Relaxed structures from a DFT study of these cases:
- a single Pt adatom on Ru(0001)
- a 2-atom Pt cluster on Ru(0001)
- a 3-atom Pt cluster on Ru(0001)
- a 4-atom Pt cluster on Ru(0001)
- a 5-atom Pt cluster on Ru(0001)
- a 6-atom Pt cluster on Ru(0001)

They can include metastable forms and reference structures, such as a clean host or a free molecule. Learned potentials proposed many of the starting structures, and made any amorphous part.

A slab (Pt3Ru64), relaxed in PBEsol with the first 32 atoms held:
67
Lattice="10.7644 0 0 5.3822 9.3222 0 0 0 24.8492" pbc="T T F"
Ru 0 0 1.996
Ru 2.692 0 1.996
Ru 5.382 0 1.996
Ru 8.073 0 1.996
Ru 1.345 2.33 1.996
Ru 4.037 2.33 1.996
Ru 6.728 2.33 1.996
Ru 9.419 2.33 1.996
Ru 2.692 4.662 1.996
Ru 5.382 4.662 1.996
Ru 8.073 4.662 1.996
Ru 10.764 4.662 1.996
Ru 4.037 6.992 1.996
Ru 6.728 6.992 1.996
Ru 9.419 6.992 1.996
Ru 12.11 6.992 1.996
Ru 2.692 1.554 4.119
Ru 5.382 1.554 4.119
Ru 8.073 1.554 4.119
Ru 10.764 1.554 4.119
Ru 4.037 3.884 4.119
Ru 6.728 3.884 4.119
Ru 9.419 3.884 4.119
Ru 12.11 3.884 4.119
Ru 5.382 6.215 4.119
Ru 8.073 6.215 4.119
Ru 10.764 6.215 4.119
Ru 13.456 6.215 4.119
Ru 6.728 8.546 4.119
Ru 9.419 8.546 4.119
Ru 12.11 8.546 4.119
Ru 14.801 8.546 4.119
Ru 2.691 0.006 6.236
Ru 8.073 0.002 6.244
Ru 1.349 2.329 6.228
Ru 4.034 2.329 6.228
Ru 6.727 2.32 6.221
Ru 9.42 2.32 6.221
Ru 5.379 4.663 6.235
Ru 8.073 4.657 6.233
Ru 10.767 4.663 6.235
Ru 6.724 7.004 6.232
Ru 9.422 7.004 6.232
Ru 12.113 6.997 6.243
Ru 14.798 6.997 6.243
Ru 5.383 9.32 6.239
Ru 10.764 9.32 6.239
Ru 2.691 4.658 6.252
Ru 5.385 1.543 8.284
Ru 10.761 1.543 8.283
Ru 2.691 1.585 8.286
Ru 8.073 1.561 8.282
Ru 6.724 3.839 8.304
Ru 9.423 3.839 8.304
Ru 4.007 3.864 8.327
Ru 12.139 3.864 8.327
Ru 13.455 6.207 8.313
Ru 5.374 6.299 8.327
Ru 8.073 6.284 8.315
Ru 10.773 6.299 8.327
Ru 6.729 8.541 8.286
Ru 9.418 8.541 8.286
Ru 12.102 8.549 8.289
Ru 14.809 8.549 8.289
Pt 5.485 4.799 10.33
Pt 10.662 4.8 10.33
Pt 8.073 4.75 10.356

A slab (Pt3Ru64), relaxed in RPBE with the first 32 atoms held:
67
Lattice="10.9376 0 0 5.4688 9.4723 0 0 0 25.2491" pbc="T T F"
Ru 0 0 2.028
Ru 2.735 0 2.028
Ru 5.469 0 2.028
Ru 8.203 0 2.028
Ru 1.367 2.368 2.028
Ru 4.102 2.368 2.028
Ru 6.837 2.368 2.028
Ru 9.57 2.368 2.028
Ru 2.735 4.737 2.028
Ru 5.469 4.737 2.028
Ru 8.203 4.737 2.028
Ru 10.937 4.737 2.028
Ru 4.102 7.104 2.028
Ru 6.836 7.104 2.028
Ru 9.57 7.104 2.028
Ru 12.305 7.104 2.028
Ru 2.735 1.579 4.185
Ru 5.469 1.579 4.185
Ru 8.203 1.579 4.185
Ru 10.937 1.579 4.185
Ru 4.102 3.947 4.185
Ru 6.836 3.947 4.185
Ru 9.57 3.947 4.185
Ru 12.305 3.947 4.185
Ru 5.469 6.315 4.185
Ru 8.203 6.315 4.185
Ru 10.937 6.315 4.185
Ru 13.672 6.315 4.185
Ru 6.837 8.683 4.185
Ru 9.57 8.683 4.185
Ru 12.305 8.683 4.185
Ru 15.039 8.683 4.185
Ru 4.098 2.371 6.327
Ru 6.836 2.377 6.338
Ru 9.578 2.372 6.344
Ru 12.304 2.369 6.341
Ru 2.733 4.736 6.342
Ru 5.469 4.739 6.325
Ru 8.201 4.731 6.343
Ru 4.104 7.105 6.333
Ru 6.837 7.104 6.33
Ru 9.574 7.109 6.343
Ru 12.306 7.096 6.343
Ru 5.469 9.47 6.332
Ru 8.201 9.471 6.325
Ru 10.931 9.468 6.338
Ru 13.678 9.469 6.327
Ru 10.942 4.734 6.356
Ru 2.736 1.595 8.413
Ru 5.418 1.608 8.435
Ru 10.936 1.563 8.414
Ru 4.088 3.937 8.414
Ru 9.573 3.949 8.434
Ru 12.322 3.937 8.42
Ru 5.481 6.297 8.41
Ru 8.2 6.317 8.415
Ru 10.937 6.312 8.434
Ru 13.685 6.324 8.414
Ru 6.858 8.681 8.41
Ru 15.02 8.694 8.415
Ru 8.317 1.55 8.455
Ru 6.843 4.035 8.469
Ru 9.499 8.633 8.468
Ru 12.387 8.599 8.454
Pt 6.932 2.367 10.428
Pt 10.988 9.389 10.428
Pt 5.933 1.31 12.486

A slab (Pt3Ru64), relaxed in PBEsol with the first 32 atoms held:
67
Lattice="10.7644 0 0 5.3822 9.3222 0 0 0 24.8492" pbc="T T F"
Ru 0 0 1.996
Ru 2.692 0 1.996
Ru 5.382 0 1.996
Ru 8.073 0 1.996
Ru 1.345 2.33 1.996
Ru 4.037 2.33 1.996
Ru 6.728 2.33 1.996
Ru 9.419 2.33 1.996
Ru 2.692 4.662 1.996
Ru 5.382 4.662 1.996
Ru 8.073 4.662 1.996
Ru 10.764 4.662 1.996
Ru 4.037 6.992 1.996
Ru 6.728 6.992 1.996
Ru 9.419 6.992 1.996
Ru 12.11 6.992 1.996
Ru 2.692 1.554 4.119
Ru 5.382 1.554 4.119
Ru 8.073 1.554 4.119
Ru 10.764 1.554 4.119
Ru 4.037 3.884 4.119
Ru 6.728 3.884 4.119
Ru 9.419 3.884 4.119
Ru 12.11 3.884 4.119
Ru 5.382 6.215 4.119
Ru 8.073 6.215 4.119
Ru 10.764 6.215 4.119
Ru 13.456 6.215 4.119
Ru 6.728 8.546 4.119
Ru 9.419 8.546 4.119
Ru 12.11 8.546 4.119
Ru 14.801 8.546 4.119
Ru 4.031 2.334 6.226
Ru 6.728 2.338 6.24
Ru 9.426 2.335 6.243
Ru 12.109 2.332 6.242
Ru 5.382 4.665 6.227
Ru 8.071 4.657 6.243
Ru 13.455 4.662 6.242
Ru 4.039 6.993 6.233
Ru 6.729 6.991 6.231
Ru 9.422 6.996 6.244
Ru 12.11 6.983 6.243
Ru 5.383 9.32 6.233
Ru 8.071 9.321 6.227
Ru 10.758 9.319 6.24
Ru 13.461 9.319 6.228
Ru 10.767 4.66 6.257
Ru 8.188 1.52 8.325
Ru 10.764 1.538 8.287
Ru 2.692 1.57 8.287
Ru 5.326 1.585 8.305
Ru 4.023 3.875 8.286
Ru 9.419 3.885 8.308
Ru 12.126 3.876 8.292
Ru 6.733 3.974 8.339
Ru 5.394 6.198 8.284
Ru 8.07 6.216 8.29
Ru 10.764 6.214 8.308
Ru 13.468 6.223 8.287
Ru 6.748 8.544 8.284
Ru 9.346 8.497 8.338
Ru 12.195 8.464 8.325
Ru 14.785 8.556 8.29
Pt 6.819 2.324 10.253
Pt 10.818 9.248 10.255
Pt 5.849 1.287 12.275

A slab (Pt4Ru64), relaxed in r2SCAN+rVV10 with the first 32 atoms held:
68
Lattice="10.7864 0 0 5.3932 9.3413 0 0 0 24.9" pbc="T T F"
Ru 0 0 2
Ru 2.697 0 2
Ru 5.393 0 2
Ru 8.09 0 2
Ru 1.348 2.335 2
Ru 4.045 2.335 2
Ru 6.742 2.335 2
Ru 9.438 2.335 2
Ru 2.697 4.671 2
Ru 5.393 4.671 2
Ru 8.09 4.671 2
Ru 10.786 4.671 2
Ru 4.045 7.006 2
Ru 6.742 7.006 2
Ru 9.438 7.006 2
Ru 12.135 7.006 2
Ru 2.697 1.557 4.127
Ru 5.393 1.557 4.127
Ru 8.09 1.557 4.127
Ru 10.786 1.557 4.127
Ru 4.045 3.892 4.127
Ru 6.742 3.892 4.127
Ru 9.438 3.892 4.127
Ru 12.135 3.892 4.127
Ru 5.393 6.228 4.127
Ru 8.09 6.228 4.127
Ru 10.786 6.228 4.127
Ru 13.483 6.228 4.127
Ru 6.742 8.563 4.127
Ru 9.438 8.563 4.127
Ru 12.135 8.563 4.127
Ru 14.831 8.563 4.127
Ru 2.697 0.005 6.236
Ru 5.41 0.008 6.236
Ru 4.053 2.35 6.234
Ru 12.13 2.342 6.248
Ru 2.7 4.675 6.242
Ru 4.044 7.004 6.249
Ru 6.735 6.999 6.244
Ru 9.435 6.997 6.236
Ru 12.144 7.002 6.238
Ru 16.174 9.338 6.247
Ru 8.096 0.001 6.25
Ru 6.744 2.34 6.254
Ru 9.435 2.337 6.26
Ru 5.398 4.676 6.253
Ru 8.089 4.67 6.257
Ru 10.794 4.67 6.267
Ru 10.726 1.525 8.333
Ru 2.71 1.59 8.313
Ru 5.404 1.631 8.323
Ru 8.098 1.555 8.316
Ru 4.068 3.892 8.3
Ru 6.732 3.895 8.305
Ru 9.443 3.901 8.33
Ru 12.145 3.93 8.341
Ru 5.4 6.234 8.301
Ru 8.053 6.196 8.328
Ru 10.808 6.2 8.336
Ru 13.458 6.229 8.302
Ru 6.712 8.547 8.324
Ru 12.218 8.54 8.332
Ru 9.43 8.551 8.29
Ru 14.833 8.559 8.3
Pt 5.435 0.013 10.31
Pt 2.691 0.046 10.428
Pt 12.044 2.193 10.364
Pt 9.311 7.033 10.384

A slab (Pt4Ru64), relaxed in r2SCAN+rVV10 with the first 32 atoms held:
68
Lattice="10.7864 0 0 5.3932 9.3413 0 0 0 24.9" pbc="T T F"
Ru 0 0 2
Ru 2.697 0 2
Ru 5.393 0 2
Ru 8.09 0 2
Ru 1.348 2.335 2
Ru 4.045 2.335 2
Ru 6.742 2.335 2
Ru 9.438 2.335 2
Ru 2.697 4.671 2
Ru 5.393 4.671 2
Ru 8.09 4.671 2
Ru 10.786 4.671 2
Ru 4.045 7.006 2
Ru 6.742 7.006 2
Ru 9.438 7.006 2
Ru 12.135 7.006 2
Ru 2.697 1.557 4.127
Ru 5.393 1.557 4.127
Ru 8.09 1.557 4.127
Ru 10.786 1.557 4.127
Ru 4.045 3.892 4.127
Ru 6.742 3.892 4.127
Ru 9.438 3.892 4.127
Ru 12.135 3.892 4.127
Ru 5.393 6.228 4.127
Ru 8.09 6.228 4.127
Ru 10.786 6.228 4.127
Ru 13.483 6.228 4.127
Ru 6.742 8.563 4.127
Ru 9.438 8.563 4.127
Ru 12.135 8.563 4.127
Ru 14.831 8.563 4.127
Ru 0 -0.001 6.242
Ru 6.753 2.342 6.246
Ru 12.128 2.343 6.247
Ru 4.039 2.351 6.238
Ru 5.392 4.681 6.242
Ru 13.479 4.676 6.248
Ru 4.046 7.007 6.246
Ru 6.741 7.007 6.241
Ru 9.441 6.996 6.247
Ru 12.137 7 6.248
Ru 8.075 9.333 6.247
Ru 10.797 9.329 6.238
Ru 13.491 9.336 6.242
Ru 9.439 2.338 6.26
Ru 8.093 4.67 6.26
Ru 10.787 4.671 6.268
Ru 8.153 1.536 8.328
Ru 2.653 1.626 8.324
Ru 5.406 1.565 8.313
Ru 10.779 1.554 8.308
Ru 4.029 3.936 8.323
Ru 9.439 3.893 8.325
Ru 12.14 3.889 8.314
Ru 6.754 3.958 8.327
Ru 5.402 6.229 8.3
Ru 8.083 6.223 8.308
Ru 10.786 6.234 8.314
Ru 13.494 6.234 8.299
Ru 6.698 8.537 8.338
Ru 9.475 8.491 8.324
Ru 12.166 8.527 8.324
Ru 14.837 8.57 8.3
Pt 2.719 0.013 10.314
Pt 5.452 0.004 10.403
Pt 4.078 2.382 10.405
Pt 6.794 2.368 10.353

A slab (Pt4Ru64), relaxed in r2SCAN+rVV10 with the first 32 atoms held:
68
Lattice="10.7864 0 0 5.3932 9.3413 0 0 0 24.9" pbc="T T F"
Ru 0 0 2
Ru 2.697 0 2
Ru 5.393 0 2
Ru 8.09 0 2
Ru 1.348 2.335 2
Ru 4.045 2.335 2
Ru 6.742 2.335 2
Ru 9.438 2.335 2
Ru 2.697 4.671 2
Ru 5.393 4.671 2
Ru 8.09 4.671 2
Ru 10.786 4.671 2
Ru 4.045 7.006 2
Ru 6.742 7.006 2
Ru 9.438 7.006 2
Ru 12.135 7.006 2
Ru 2.697 1.557 4.127
Ru 5.393 1.557 4.127
Ru 8.09 1.557 4.127
Ru 10.786 1.557 4.127
Ru 4.045 3.892 4.127
Ru 6.742 3.892 4.127
Ru 9.438 3.892 4.127
Ru 12.135 3.892 4.127
Ru 5.393 6.228 4.127
Ru 8.09 6.228 4.127
Ru 10.786 6.228 4.127
Ru 13.483 6.228 4.127
Ru 6.742 8.563 4.127
Ru 9.438 8.563 4.127
Ru 12.135 8.563 4.127
Ru 14.831 8.563 4.127
Ru 0.013 0.007 6.245
Ru 8.08 0.008 6.246
Ru 9.44 2.344 6.234
Ru 8.093 4.673 6.248
Ru 10.787 4.673 6.248
Ru 4.046 6.994 6.245
Ru 6.75 7.004 6.234
Ru 9.44 7.006 6.249
Ru 12.129 7.003 6.233
Ru 2.7 0.004 6.257
Ru 5.393 0.004 6.257
Ru 1.353 2.337 6.257
Ru 4.048 2.337 6.273
Ru 6.741 2.337 6.257
Ru 2.699 4.669 6.256
Ru 5.395 4.67 6.257
Ru 2.694 1.556 8.325
Ru 5.401 1.554 8.326
Ru 8.067 1.635 8.338
Ru 10.814 1.635 8.338
Ru 4.047 3.901 8.326
Ru 6.759 3.902 8.305
Ru 9.44 3.865 8.3
Ru 12.121 3.902 8.305
Ru 5.449 6.17 8.338
Ru 8.067 6.243 8.3
Ru 10.811 6.242 8.3
Ru 13.43 6.169 8.337
Ru 6.823 8.548 8.337
Ru 9.439 8.546 8.305
Ru 12.056 8.546 8.337
Ru 14.832 8.563 8.281
Pt 0.074 0.042 10.313
Pt 8.015 0.041 10.313
Pt 4.044 6.922 10.314
Pt 14.832 8.566 12.282

A slab (Pt4Ru64), relaxed in RPBE with the first 32 atoms held:
68
Lattice="10.9376 0 0 5.4688 9.4723 0 0 0 25.2491" pbc="T T F"
Ru 0 0 2.028
Ru 2.735 0 2.028
Ru 5.469 0 2.028
Ru 8.203 0 2.028
Ru 1.367 2.368 2.028
Ru 4.102 2.368 2.028
Ru 6.837 2.368 2.028
Ru 9.57 2.368 2.028
Ru 2.735 4.737 2.028
Ru 5.469 4.737 2.028
Ru 8.203 4.737 2.028
Ru 10.937 4.737 2.028
Ru 4.102 7.104 2.028
Ru 6.836 7.104 2.028
Ru 9.57 7.104 2.028
Ru 12.305 7.104 2.028
Ru 2.735 1.579 4.185
Ru 5.469 1.579 4.185
Ru 8.203 1.579 4.185
Ru 10.937 1.579 4.185
Ru 4.102 3.947 4.185
Ru 6.836 3.947 4.185
Ru 9.57 3.947 4.185
Ru 12.305 3.947 4.185
Ru 5.469 6.315 4.185
Ru 8.203 6.315 4.185
Ru 10.937 6.315 4.185
Ru 13.672 6.315 4.185
Ru 6.837 8.683 4.185
Ru 9.57 8.683 4.185
Ru 12.305 8.683 4.185
Ru 15.039 8.683 4.185
Ru 2.733 0.004 6.328
Ru 5.482 0.006 6.322
Ru 8.207 -0.001 6.337
Ru 4.107 2.381 6.323
Ru 6.836 2.371 6.341
Ru 9.566 2.369 6.347
Ru 12.298 2.373 6.334
Ru 2.736 4.74 6.329
Ru 5.471 4.739 6.338
Ru 8.2 4.734 6.344
Ru 4.099 7.102 6.335
Ru 6.827 7.097 6.331
Ru 9.566 7.095 6.324
Ru 12.313 7.098 6.324
Ru 16.399 9.468 6.334
Ru 10.943 4.734 6.355
Ru 2.74 1.615 8.432
Ru 5.48 1.645 8.436
Ru 8.21 1.575 8.426
Ru 10.88 1.55 8.446
Ru 4.125 3.945 8.41
Ru 6.822 3.95 8.414
Ru 9.574 3.955 8.44
Ru 5.474 6.32 8.411
Ru 8.169 6.284 8.441
Ru 10.953 6.288 8.447
Ru 13.647 6.316 8.411
Ru 6.802 8.665 8.437
Ru 9.563 8.668 8.411
Ru 12.381 8.662 8.442
Ru 15.039 8.679 8.41
Ru 12.312 3.978 8.45
Pt 5.517 0.012 10.468
Pt 12.202 2.223 10.525
Pt 9.437 7.122 10.542
Pt 2.711 0.033 10.581

A slab (Pt4Ru64), relaxed in PBEsol with the first 32 atoms held:
68
Lattice="10.7644 0 0 5.3822 9.3222 0 0 0 24.8492" pbc="T T F"
Ru 0 0 1.996
Ru 2.692 0 1.996
Ru 5.382 0 1.996
Ru 8.073 0 1.996
Ru 1.345 2.33 1.996
Ru 4.037 2.33 1.996
Ru 6.728 2.33 1.996
Ru 9.419 2.33 1.996
Ru 2.692 4.662 1.996
Ru 5.382 4.662 1.996
Ru 8.073 4.662 1.996
Ru 10.764 4.662 1.996
Ru 4.037 6.992 1.996
Ru 6.728 6.992 1.996
Ru 9.419 6.992 1.996
Ru 12.11 6.992 1.996
Ru 2.692 1.554 4.119
Ru 5.382 1.554 4.119
Ru 8.073 1.554 4.119
Ru 10.764 1.554 4.119
Ru 4.037 3.884 4.119
Ru 6.728 3.884 4.119
Ru 9.419 3.884 4.119
Ru 12.11 3.884 4.119
Ru 5.382 6.215 4.119
Ru 8.073 6.215 4.119
Ru 10.764 6.215 4.119
Ru 13.456 6.215 4.119
Ru 6.728 8.546 4.119
Ru 9.419 8.546 4.119
Ru 12.11 8.546 4.119
Ru 14.801 8.546 4.119
Ru 2.688 0.003 6.224
Ru 5.395 0.006 6.222
Ru 4.043 2.344 6.222
Ru 6.728 2.333 6.242
Ru 9.413 2.331 6.248
Ru 12.103 2.336 6.235
Ru 2.692 4.664 6.23
Ru 5.384 4.664 6.239
Ru 8.07 4.659 6.246
Ru 4.034 6.989 6.236
Ru 6.719 6.984 6.233
Ru 9.415 6.981 6.224
Ru 12.117 6.986 6.226
Ru 13.458 9.321 6.239
Ru 16.138 9.317 6.236
Ru 10.769 4.658 6.255
Ru 8.078 1.55 8.301
Ru 10.701 1.521 8.318
Ru 2.705 1.586 8.296
Ru 5.391 1.623 8.31
Ru 4.058 3.883 8.285
Ru 6.715 3.886 8.289
Ru 9.422 3.891 8.317
Ru 12.118 3.92 8.327
Ru 5.387 6.22 8.285
Ru 8.036 6.183 8.314
Ru 10.784 6.186 8.322
Ru 13.43 6.215 8.286
Ru 6.695 8.528 8.312
Ru 9.407 8.533 8.27
Ru 12.188 8.521 8.318
Ru 14.799 8.54 8.285
Pt 5.413 0.007 10.291
Pt 12.02 2.186 10.336
Pt 2.688 0.046 10.403
Pt 9.298 7.022 10.36

A slab (Pt4Ru64), relaxed in RPBE with the first 32 atoms held:
68
Lattice="10.9376 0 0 5.4688 9.4723 0 0 0 25.2491" pbc="T T F"
Ru 0 0 2.028
Ru 2.735 0 2.028
Ru 5.469 0 2.028
Ru 8.203 0 2.028
Ru 1.367 2.368 2.028
Ru 4.102 2.368 2.028
Ru 6.837 2.368 2.028
Ru 9.57 2.368 2.028
Ru 2.735 4.737 2.028
Ru 5.469 4.737 2.028
Ru 8.203 4.737 2.028
Ru 10.937 4.737 2.028
Ru 4.102 7.104 2.028
Ru 6.836 7.104 2.028
Ru 9.57 7.104 2.028
Ru 12.305 7.104 2.028
Ru 2.735 1.579 4.185
Ru 5.469 1.579 4.185
Ru 8.203 1.579 4.185
Ru 10.937 1.579 4.185
Ru 4.102 3.947 4.185
Ru 6.836 3.947 4.185
Ru 9.57 3.947 4.185
Ru 12.305 3.947 4.185
Ru 5.469 6.315 4.185
Ru 8.203 6.315 4.185
Ru 10.937 6.315 4.185
Ru 13.672 6.315 4.185
Ru 6.837 8.683 4.185
Ru 9.57 8.683 4.185
Ru 12.305 8.683 4.185
Ru 15.039 8.683 4.185
Ru 0.01 0.006 6.331
Ru 2.735 0.001 6.345
Ru 5.468 0.001 6.345
Ru 8.193 0.006 6.331
Ru 1.369 2.368 6.344
Ru 6.833 2.368 6.344
Ru 9.57 2.377 6.321
Ru 2.735 4.734 6.344
Ru 5.467 4.734 6.344
Ru 8.204 4.737 6.335
Ru 10.935 4.737 6.335
Ru 4.101 7.093 6.331
Ru 6.843 7.099 6.32
Ru 9.57 7.102 6.335
Ru 12.297 7.1 6.321
Ru 4.101 2.368 6.359
Ru 2.729 1.576 8.437
Ru 5.472 1.576 8.436
Ru 9.57 3.915 8.411
Ru 4.101 3.951 8.436
Ru 6.852 3.956 8.416
Ru 12.287 3.956 8.416
Ru 8.175 6.331 8.411
Ru 10.965 6.331 8.411
Ru 9.57 8.663 8.416
Ru 15.039 8.683 8.403
Ru 8.176 1.65 8.451
Ru 10.963 1.65 8.451
Ru 5.516 6.257 8.45
Ru 13.624 6.257 8.451
Ru 6.91 8.669 8.451
Ru 12.231 8.67 8.451
Pt 0.075 0.045 10.473
Pt 8.128 0.045 10.473
Pt 4.102 7.017 10.473
Pt 15.039 8.683 12.48

A slab (Pt4Ru64), relaxed in PBEsol with the first 32 atoms held:
68
Lattice="10.7644 0 0 5.3822 9.3222 0 0 0 24.8492" pbc="T T F"
Ru 0 0 1.996
Ru 2.692 0 1.996
Ru 5.382 0 1.996
Ru 8.073 0 1.996
Ru 1.345 2.33 1.996
Ru 4.037 2.33 1.996
Ru 6.728 2.33 1.996
Ru 9.419 2.33 1.996
Ru 2.692 4.662 1.996
Ru 5.382 4.662 1.996
Ru 8.073 4.662 1.996
Ru 10.764 4.662 1.996
Ru 4.037 6.992 1.996
Ru 6.728 6.992 1.996
Ru 9.419 6.992 1.996
Ru 12.11 6.992 1.996
Ru 2.692 1.554 4.119
Ru 5.382 1.554 4.119
Ru 8.073 1.554 4.119
Ru 10.764 1.554 4.119
Ru 4.037 3.884 4.119
Ru 6.728 3.884 4.119
Ru 9.419 3.884 4.119
Ru 12.11 3.884 4.119
Ru 5.382 6.215 4.119
Ru 8.073 6.215 4.119
Ru 10.764 6.215 4.119
Ru 13.456 6.215 4.119
Ru 6.728 8.546 4.119
Ru 9.419 8.546 4.119
Ru 12.11 8.546 4.119
Ru 14.801 8.546 4.119
Ru 0.011 0.007 6.228
Ru 2.692 0.001 6.245
Ru 5.381 0.001 6.245
Ru 8.061 0.007 6.228
Ru 1.347 2.33 6.245
Ru 6.725 2.33 6.245
Ru 9.418 2.339 6.224
Ru 2.691 4.659 6.245
Ru 5.381 4.659 6.245
Ru 8.074 4.662 6.236
Ru 10.762 4.662 6.236
Ru 4.036 6.978 6.228
Ru 6.735 6.987 6.224
Ru 9.418 6.989 6.236
Ru 12.102 6.987 6.225
Ru 4.036 2.33 6.259
Ru 2.686 1.551 8.31
Ru 5.385 1.551 8.31
Ru 8.049 1.622 8.323
Ru 10.787 1.623 8.324
Ru 4.036 3.888 8.309
Ru 6.742 3.893 8.29
Ru 9.418 3.857 8.287
Ru 12.095 3.893 8.29
Ru 5.429 6.16 8.323
Ru 8.049 6.228 8.287
Ru 10.787 6.228 8.287
Ru 13.408 6.16 8.324
Ru 6.798 8.53 8.324
Ru 9.418 8.528 8.291
Ru 12.039 8.532 8.324
Ru 14.801 8.545 8.253
Pt 0.052 0.03 10.304
Pt 8.022 0.032 10.304
Pt 4.037 6.932 10.304
Pt 14.801 8.546 12.29

A slab (Pt5Ru64), relaxed in r2SCAN+rVV10 with the first 32 atoms held:
69
Lattice="10.7864 0 0 5.3932 9.3413 0 0 0 24.9" pbc="T T F"
Ru 0 0 2
Ru 2.697 0 2
Ru 5.393 0 2
Ru 8.09 0 2
Ru 1.348 2.335 2
Ru 4.045 2.335 2
Ru 6.742 2.335 2
Ru 9.438 2.335 2
Ru 2.697 4.671 2
Ru 5.393 4.671 2
Ru 8.09 4.671 2
Ru 10.786 4.671 2
Ru 4.045 7.006 2
Ru 6.742 7.006 2
Ru 9.438 7.006 2
Ru 12.135 7.006 2
Ru 2.697 1.557 4.127
Ru 5.393 1.557 4.127
Ru 8.09 1.557 4.127
Ru 10.786 1.557 4.127
Ru 4.045 3.892 4.127
Ru 6.742 3.892 4.127
Ru 9.438 3.892 4.127
Ru 12.135 3.892 4.127
Ru 5.393 6.228 4.127
Ru 8.09 6.228 4.127
Ru 10.786 6.228 4.127
Ru 13.483 6.228 4.127
Ru 6.742 8.563 4.127
Ru 9.438 8.563 4.127
Ru 12.135 8.563 4.127
Ru 14.831 8.563 4.127
Ru 0 0.001 6.24
Ru 8.09 0.001 6.241
Ru 4.045 2.32 6.238
Ru 6.754 2.328 6.249
Ru 9.438 2.332 6.24
Ru 12.121 2.328 6.249
Ru 5.4 4.685 6.244
Ru 13.476 4.685 6.244
Ru 14.831 7.013 6.247
Ru 8.09 9.329 6.243
Ru 10.786 9.329 6.243
Ru 8.093 4.679 6.252
Ru 10.783 4.679 6.252
Ru 6.746 7.006 6.251
Ru 9.438 7.006 6.264
Ru 12.13 7.006 6.251
Ru 2.723 1.485 8.319
Ru 5.367 1.485 8.319
Ru 8.146 1.524 8.347
Ru 10.729 1.523 8.348
Ru 4.044 3.901 8.321
Ru 9.438 3.894 8.312
Ru 6.783 3.955 8.324
Ru 12.093 3.956 8.323
Ru 8.09 6.224 8.315
Ru 10.786 6.225 8.314
Ru 5.405 6.273 8.323
Ru 13.47 6.272 8.323
Ru 6.734 8.56 8.303
Ru 9.438 8.571 8.307
Ru 12.142 8.56 8.303
Ru 14.832 8.581 8.302
Pt 1.374 2.373 10.331
Pt 6.715 2.372 10.331
Pt 5.369 4.73 10.413
Pt 13.508 4.731 10.414
Pt 4.045 2.297 10.453

A slab (Pt5Ru64), relaxed in r2SCAN+rVV10 with the first 32 atoms held:
69
Lattice="10.7864 0 0 5.3932 9.3413 0 0 0 24.9" pbc="T T F"
Ru 0 0 2
Ru 2.697 0 2
Ru 5.393 0 2
Ru 8.09 0 2
Ru 1.348 2.335 2
Ru 4.045 2.335 2
Ru 6.742 2.335 2
Ru 9.438 2.335 2
Ru 2.697 4.671 2
Ru 5.393 4.671 2
Ru 8.09 4.671 2
Ru 10.786 4.671 2
Ru 4.045 7.006 2
Ru 6.742 7.006 2
Ru 9.438 7.006 2
Ru 12.135 7.006 2
Ru 2.697 1.557 4.127
Ru 5.393 1.557 4.127
Ru 8.09 1.557 4.127
Ru 10.786 1.557 4.127
Ru 4.045 3.892 4.127
Ru 6.742 3.892 4.127
Ru 9.438 3.892 4.127
Ru 12.135 3.892 4.127
Ru 5.393 6.228 4.127
Ru 8.09 6.228 4.127
Ru 10.786 6.228 4.127
Ru 13.483 6.228 4.127
Ru 6.742 8.563 4.127
Ru 9.438 8.563 4.127
Ru 12.135 8.563 4.127
Ru 14.831 8.563 4.127
Ru 0.025 0.026 6.237
Ru 5.395 0.004 6.238
Ru 8.065 0.004 6.242
Ru 4.049 2.335 6.239
Ru 5.384 4.647 6.241
Ru 2.7 4.657 6.245
Ru 6.777 7.015 6.236
Ru 12.125 7.015 6.245
Ru 14.814 6.996 6.209
Ru 6.733 2.331 6.276
Ru 9.441 2.333 6.263
Ru 12.13 2.335 6.252
Ru 8.089 4.674 6.263
Ru 10.782 4.668 6.262
Ru 9.436 7.003 6.252
Ru 8.085 9.339 6.259
Ru 2.709 1.562 8.309
Ru 5.384 1.551 8.31
Ru 8.087 1.556 8.327
Ru 6.739 3.891 8.327
Ru 9.441 3.893 8.321
Ru 12.122 3.869 8.312
Ru 5.355 6.181 8.253
Ru 10.761 6.229 8.312
Ru 13.487 6.23 8.318
Ru 6.798 8.592 8.335
Ru 9.447 8.572 8.309
Ru 14.769 8.551 8.254
Ru 10.793 1.616 8.369
Ru 4.034 3.917 8.36
Ru 8.139 6.206 8.366
Ru 12.15 8.543 8.359
Pt 6.629 6.914 10.33
Pt 16.046 9.291 10.325
Pt 4.173 5.524 10.434
Pt 13.605 7.855 10.434
Pt 4.788 7.443 12.129
